Relaxed point defects in Hf8GeSi7 (Pm)

Each is one defect in a periodic cell, named by the atoms that it adds and removes. Nearby atoms may have rearranged, and its site needn't be the most stable one. Unless it was free, the lattice is the bulk crystal's, which may come from another functional.

One Hf vacancy (Ge4Hf31Si28), relaxed in r2SCAN:
63
Lattice="6.8806 7.5724 -5.2369 -13.7611 0 10.4738 13.7645 0 0.0045" pbc="T T T"
Si 6.633 5.717 -3.411
Si 13.461 5.652 -3.364
Hf 9.135 5.659 -1.962
Hf 16.022 5.656 -1.955
Si 7.156 3.804 -1.91
Si 14.059 3.778 -1.881
Hf 5.672 1.908 -0.658
Hf 12.511 1.906 -0.663
Si 3.737 3.771 -0.692
Si 10.609 3.793 -0.72
Hf 5.656 5.681 -0.665
Hf 12.535 5.662 -0.656
Hf 8.083 3.798 0.649
Hf 8.101 0 0.697
Si 3.064 1.832 0.7
Si 10.021 1.903 0.726
Hf 1.214 3.789 0.66
Si 3.16 5.677 0.724
Si 10.029 5.685 0.725
Si -0.248 1.856 1.825
Si 6.58 1.92 1.873
Si -0.304 5.657 1.872
Si 6.584 5.691 1.882
Hf -2.271 0 1.962
Hf 4.661 0 1.961
Hf -2.247 3.79 1.978
Hf 4.652 3.789 1.962
Ge 0.334 0 3.335
Hf 2.254 1.913 3.275
Hf 9.142 1.917 3.282
Si 0.276 3.768 3.327
Hf 2.251 5.649 3.272
Hf 9.147 5.656 3.258
Ge 7.201 0 3.4
Si 7.179 3.794 3.356
Si -3.148 0 4.517
Si 3.734 0 4.503
Si -3.143 3.802 4.545
Si 3.729 3.78 4.517
Hf -1.225 1.891 4.572
Hf 5.654 1.911 4.581
Hf -1.209 5.664 4.579
Hf 5.631 5.667 4.574
Hf -5.642 0 5.933
Hf 1.21 0 5.921
Hf -5.666 3.783 5.897
Hf 1.203 3.775 5.886
Si -3.817 5.74 5.937
Si -3.721 1.895 5.961
Si 3.148 1.887 5.962
Si 3.14 5.67 5.963
Si -7.184 1.915 7.109
Si -0.296 1.881 7.119
Hf -9.114 0 7.196
Hf -2.242 0 7.196
Hf -9.128 3.783 7.214
Hf -2.229 3.783 7.199
Hf -4.63 1.924 8.508
Hf 2.267 1.916 8.495
Ge -6.557 0 8.628
Ge 0.368 0 8.772
Si -10.044 0 9.745
Si -3.158 0 9.755

One Ge vacancy (Ge3Hf32Si28), relaxed in r2SCAN:
63
Lattice="6.8806 7.5724 -5.2369 -13.7611 0 10.4738 13.7645 0 0.0045" pbc="T T T"
Si 13.455 5.663 -3.373
Si 6.617 5.75 -3.276
Hf 9.11 5.691 -1.957
Hf 16.01 5.666 -1.964
Si 7.168 3.803 -1.91
Si 14.053 3.789 -1.888
Hf 5.657 1.912 -0.667
Si 3.758 3.81 -0.727
Si 10.603 3.801 -0.736
Hf 5.693 5.695 -0.667
Hf 12.529 5.669 -0.657
Hf 12.537 1.925 -0.636
Hf 1.245 0 0.713
Hf 8.11 0 0.684
Si 3.151 1.909 0.722
Si 10.024 1.899 0.719
Hf 1.209 3.783 0.655
Hf 8.085 3.797 0.652
Si 3.16 5.688 0.709
Si 10.029 5.677 0.735
Hf -2.264 0 1.946
Si 6.574 1.91 1.864
Hf -2.229 3.775 1.947
Si -0.299 5.662 1.866
Si 6.583 5.663 1.887
Hf 4.624 0 1.964
Si -0.264 1.823 1.961
Hf 4.642 3.79 1.959
Hf 2.229 1.882 3.28
Hf 9.13 1.906 3.273
Si 0.287 3.77 3.327
Si 7.172 3.783 3.349
Hf 2.253 5.654 3.262
Hf 9.139 5.659 3.282
Ge 7.186 0 3.39
Si -3.106 0 4.479
Si 3.697 0 4.52
Si -3.122 3.763 4.51
Si 3.722 3.771 4.501
Hf -1.188 1.877 4.57
Hf 5.648 1.904 4.58
Hf 5.657 5.648 4.601
Hf -1.224 5.66 4.57
Hf -5.653 0 5.919
Hf 1.211 0 5.919
Si -3.72 1.884 5.946
Hf -5.671 3.79 5.892
Hf 1.204 3.775 5.889
Si 3.148 1.895 5.972
Si -3.73 5.664 5.959
Si 3.143 5.673 5.956
Si -7.18 1.91 7.103
Si -0.297 1.909 7.124
Hf -9.118 0 7.194
Hf -2.232 0 7.189
Hf -9.11 3.797 7.184
Hf -2.239 3.782 7.196
Hf -4.628 1.918 8.499
Hf 2.259 1.913 8.519
Ge -6.562 0 8.622
Ge 0.312 0 8.651
Si -10.029 0 9.755
Si -3.14 0 9.751

One Si vacancy (Ge4Hf32Si27), relaxed in r2SCAN:
63
Lattice="6.8806 7.5724 -5.2369 -13.7611 0 10.4738 13.7645 0 0.0045" pbc="T T T"
Si 6.583 5.662 -3.37
Si 13.466 5.681 -3.347
Hf 9.137 5.658 -1.959
Si 7.174 3.784 -1.907
Si 14.051 3.786 -1.889
Hf 15.998 5.681 -1.948
Hf 5.652 1.91 -0.686
Si 3.725 3.793 -0.731
Si 10.607 3.779 -0.705
Hf 12.545 5.673 -0.659
Si 3.742 7.567 -0.72
Si 10.613 7.562 -0.722
Hf 12.538 1.911 -0.647
Hf 5.662 5.648 -0.65
Hf 1.237 0.009 0.691
Hf 8.093 0.006 0.684
Si 3.187 1.894 0.716
Hf 1.217 3.778 0.657
Hf 8.074 3.771 0.66
Si 3.152 5.669 0.737
Si 10.011 5.66 0.73
Hf 1.221 7.561 0.654
Hf 8.109 7.571 0.702
Si 9.987 1.893 0.758
Hf 4.637 0.003 1.95
Si -0.294 1.911 1.873
Si 6.586 5.64 1.89
Si -0.299 5.659 1.864
Hf -2.232 0.005 1.957
Hf -2.232 3.781 1.963
Hf 4.646 3.776 1.958
Hf 4.644 7.567 1.968
Ge 7.145 0.106 3.283
Hf 2.274 1.91 3.267
Hf 9.169 1.911 3.291
Si 7.142 3.711 3.27
Hf 9.126 5.649 3.287
Hf 2.258 5.664 3.275
Ge 0.317 0.002 3.399
Si 0.298 3.784 3.35
Si -3.139 3.79 4.523
Si 3.731 3.797 4.52
Si -3.152 7.567 4.503
Hf -1.222 1.91 4.589
Hf 5.64 1.911 4.586
Hf -1.218 5.673 4.586
Hf 5.659 5.658 4.582
Hf -5.67 3.794 5.876
Hf 1.21 3.786 5.905
Si -3.737 1.892 5.961
Si 3.148 1.894 5.958
Si -3.73 5.684 5.971
Si 3.13 5.694 5.968
Si -7.178 1.911 7.091
Si -0.307 1.91 7.116
Hf -9.123 0 7.187
Hf -9.122 3.786 7.194
Hf -2.237 3.79 7.211
Hf -4.631 1.911 8.515
Hf 2.25 1.913 8.512
Ge -6.57 0 8.607
Ge 0.31 0.001 8.634
Si -3.154 0.008 9.763
